Relaxed structures: Fm-3m LiI(110) on C2/m BaBiO3(10-1)

2 cells of LiI(110) on 1 of BaBiO3(10-1), with [001] along [010]; the film is strained by +2.7% and +2.5% in the plane and −1.2% along its normal. The learned potential PET-MAD placed the film on the substrate, for up to three pairs of terminations. DFT then relaxed up to 6 Å on each side of the interface, with the rest of the substrate held and the rest of the film rigid, and the same atoms of each slab alone.

The interface (16 Ba, 16 Bi, 18 I, 18 Li and 48 O atoms), relaxed in r2SCAN+rVV10:
116
Lattice="6.1331 0 0 0 8.6556 0 0 0 56" pbc="T T F"
O 1.49 0.097 6.72
O 5.371 4.506 6.741
Bi 3.507 4.467 7.557
O 3.311 2.231 7.681
Ba 0.278 2.336 7.677
Ba 0.275 6.613 7.772
Bi 3.131 0.16 7.897
O 3.291 6.722 7.989
O 5.064 0.221 8.729
O 1.375 4.226 9.326
O 4.391 4.359 9.517
O 2.088 0.281 9.677
O 0.04 6.57 10.474
Ba 3.066 2.462 10.819
Bi 6.121 4.487 10.826
Ba 3.079 6.559 10.841
Bi 0.064 0.116 10.854
O 6.054 2.412 11.2
O 1.487 4.775 12.323
O 4.646 4.775 12.323
O 1.579 8.407 12.459
O 4.554 8.407 12.459
O 3.067 2.17 13.487
Bi 3.067 0.09 13.94
Bi 3.067 4.418 13.94
Ba 0 6.59 13.899
Ba 0 2.246 13.98
O 3.067 6.667 14.392
O 1.579 0.429 15.421
O 4.554 0.429 15.421
O 1.487 4.061 15.556
O 4.646 4.061 15.556
O 0 6.479 16.585
Bi 0 0.072 17.037
Ba 3.067 2.245 16.997
Bi 0 4.4 17.037
Ba 3.067 6.555 17.078
O 0 2.321 17.489
O 1.487 4.739 18.518
O 4.646 4.739 18.518
O 1.579 8.371 18.654
O 4.554 8.371 18.654
O 3.067 2.133 19.683
Bi 3.067 0.054 20.135
Bi 3.067 4.382 20.135
Ba 0 6.554 20.094
Ba 0 2.209 20.176
O 3.067 6.63 20.587
O 1.579 0.393 21.616
O 4.554 0.393 21.616
O 1.487 4.025 21.752
O 4.646 4.025 21.752
O 0 6.443 22.781
Bi 0 0.036 23.233
Ba 3.067 2.209 23.192
Bi 0 4.364 23.233
Ba 3.067 6.519 23.274
O 0 2.285 23.685
O 1.487 4.702 24.714
O 4.646 4.702 24.714
O 1.579 8.335 24.849
O 4.554 8.335 24.849
O 3.175 2.044 26.01
Bi 3.01 4.349 26.306
Bi 3.068 8.617 26.332
Ba 6.113 2.02 26.393
Ba 6.121 6.525 26.355
O 3.001 6.536 26.662
O 1.142 4.116 27.61
O 4.755 0.055 27.71
O 1.669 0.23 27.834
O 4.285 4.338 28.301
O 0.059 6.4 29.106
Ba 2.923 2.151 29.299
O 5.831 2.225 29.315
Bi 6.118 4.308 29.349
Ba 2.855 6.467 29.337
Bi 5.774 8.654 29.605
O 1.714 4.232 30.492
O 3.85 8.588 30.486
I 4.874 5.009 32.157
Li 1.662 4.155 32.311
Li 3.821 8.571 32.305
I 0.144 0.994 32.863
I 2.912 7.436 34.736
I 2.732 3.129 34.825
Li 5.58 2.969 34.866
Li 0.006 7.644 34.923
Li 2.878 5.263 36.748
I 5.909 5.3 36.708
Li 2.772 0.928 36.761
I 5.862 0.968 36.922
I 2.822 3.123 38.916
Li 5.888 3.123 38.916
I 2.822 7.451 38.916
Li 5.888 7.451 38.916
Li 2.822 0.959 41.001
I 5.888 0.959 41.001
Li 2.822 5.287 41.001
I 5.888 5.287 41.001
I 2.822 3.123 43.085
Li 5.888 3.123 43.085
I 2.822 7.451 43.085
Li 5.888 7.451 43.085
Li 2.808 0.964 45.055
I 5.885 0.956 45.138
Li 2.808 5.292 45.055
I 5.885 5.284 45.138
I 2.816 3.126 47.174
I 2.816 7.454 47.174
Li 5.89 3.132 47.45
Li 5.89 7.46 47.45
Li 2.832 0.963 48.893
Li 2.832 5.291 48.893
I 5.896 0.965 49.32
I 5.896 5.292 49.32

The strained slab of Fm-3m LiI(110) alone (18 I and 18 Li atoms), relaxed in r2SCAN+rVV10:
36
Lattice="6.1331 0 0 0 8.6556 0 0 0 30.24" pbc="T T F"
I 5.914 0.947 6.802
I 5.912 5.282 6.792
Li 2.512 0.95 7.289
Li 2.531 5.277 7.261
Li 5.886 3.116 8.646
Li 5.876 7.438 8.677
I 2.855 3.119 8.95
I 2.841 7.442 8.956
I 5.901 0.948 10.995
I 5.9 5.281 10.992
Li 2.845 0.955 11.087
Li 2.871 5.277 11.089
I 2.835 3.117 13.044
Li 5.901 3.117 13.044
I 2.835 7.444 13.044
Li 5.901 7.444 13.044
Li 2.835 0.953 15.129
I 5.901 0.953 15.129
Li 2.835 5.281 15.129
I 5.901 5.281 15.129
I 2.835 3.117 17.214
Li 5.901 3.117 17.214
I 2.835 7.444 17.214
Li 5.901 7.444 17.214
Li 2.821 0.958 19.183
Li 2.821 5.286 19.183
I 5.897 0.95 19.266
I 5.897 5.278 19.266
I 2.828 3.12 21.302
I 2.828 7.448 21.302
Li 5.902 3.126 21.578
Li 5.902 7.454 21.578
Li 2.845 0.957 23.021
Li 2.845 5.284 23.021
I 5.909 0.958 23.448
I 5.909 5.286 23.448

The interface (16 Ba, 16 Bi, 18 I, 18 Li and 48 O atoms), relaxed in r2SCAN+rVV10:
116
Lattice="6.1331 0 0 0 8.6556 0 0 0 56" pbc="T T F"
O 1.368 4.57 6.694
O 4.737 4.576 6.687
Bi 3.058 0.149 7.791
Ba 6.117 2.633 7.78
Bi 3.056 4.475 7.771
Ba 6.12 6.391 7.84
O 3.075 2.362 7.875
O 3.054 6.538 8.283
O 1.523 0.304 9.17
O 4.564 0.287 9.206
O 1.545 4.189 9.499
O 4.594 4.196 9.499
O 0.002 6.518 10.51
Ba 3.062 2.281 10.777
Bi 6.129 0.086 10.872
Bi 0 4.454 10.941
Ba 3.065 6.551 10.922
O 6.13 2.384 11.28
O 1.487 4.775 12.387
O 4.646 4.775 12.387
O 1.579 8.407 12.522
O 4.554 8.407 12.522
O 3.067 2.17 13.551
Bi 3.067 0.09 14.004
Ba 0 2.246 14.044
Bi 3.067 4.418 14.004
Ba 0 6.59 13.963
O 3.067 6.667 14.456
O 1.579 0.429 15.485
O 4.554 0.429 15.485
O 1.487 4.061 15.62
O 4.646 4.061 15.62
O 0 6.479 16.649
Bi 0 0.072 17.101
Ba 3.067 2.245 17.06
Bi 0 4.4 17.101
Ba 3.067 6.555 17.142
O 0 2.321 17.553
O 1.487 4.739 18.582
O 4.646 4.739 18.582
O 1.579 8.371 18.718
O 4.554 8.371 18.718
O 3.067 2.133 19.747
Bi 3.067 0.054 20.199
Ba 0 2.209 20.24
Bi 3.067 4.382 20.199
Ba 0 6.554 20.158
O 3.067 6.63 20.651
O 1.579 0.393 21.68
O 4.554 0.393 21.68
O 1.487 4.025 21.816
O 4.646 4.025 21.816
O 0 6.443 22.845
Bi 0 0.036 23.297
Ba 3.067 2.209 23.256
Bi 0 4.364 23.297
Ba 3.067 6.519 23.338
O 0 2.285 23.749
O 1.487 4.702 24.778
O 4.646 4.702 24.778
O 1.579 8.335 24.913
O 4.554 8.335 24.913
O 2.963 2.083 26.035
Bi 3.06 0.001 26.364
Ba 6.104 2.242 26.43
Ba 6.132 6.532 26.361
Bi 3.025 4.395 26.479
O 3.046 6.619 26.901
O 1.442 0.26 27.81
O 4.615 0.412 27.75
O 1.302 4.18 27.89
O 4.479 4.018 28.28
O 5.813 6.61 28.961
Ba 2.933 1.97 29.401
Bi 6.099 8.645 29.378
Bi 6.107 4.316 29.545
Ba 3.146 6.682 29.716
O 0.19 2.126 29.758
O 4.479 0.217 30.557
O 1.417 8.315 30.761
Li 5.435 1.578 31.625
I 3.665 3.82 32.131
Li 1.13 7.921 32.587
I 3.785 7.614 33.142
I 0.597 1.365 34.442
I 0.66 5.584 34.735
Li 3.492 1.057 34.945
Li 3.841 5.528 34.904
I 3.696 3.324 36.734
Li 0.649 3.463 36.676
Li 0.594 7.623 36.736
I 3.682 7.705 36.979
I 0.622 1.189 38.905
Li 3.688 1.189 38.905
I 0.622 5.517 38.905
Li 3.688 5.517 38.905
Li 0.622 3.353 40.99
I 3.688 3.353 40.99
Li 0.622 7.681 40.99
I 3.688 7.681 40.99
I 0.622 1.189 43.075
Li 3.688 1.189 43.075
I 0.622 5.517 43.075
Li 3.688 5.517 43.075
Li 0.608 3.358 45.044
Li 0.608 7.686 45.044
I 3.684 3.35 45.127
I 3.684 7.678 45.127
I 0.615 1.192 47.163
I 0.615 5.52 47.163
Li 3.689 1.198 47.439
Li 3.689 5.526 47.439
Li 0.631 3.357 48.882
Li 0.631 7.684 48.882
I 3.696 3.358 49.309
I 3.696 7.686 49.309
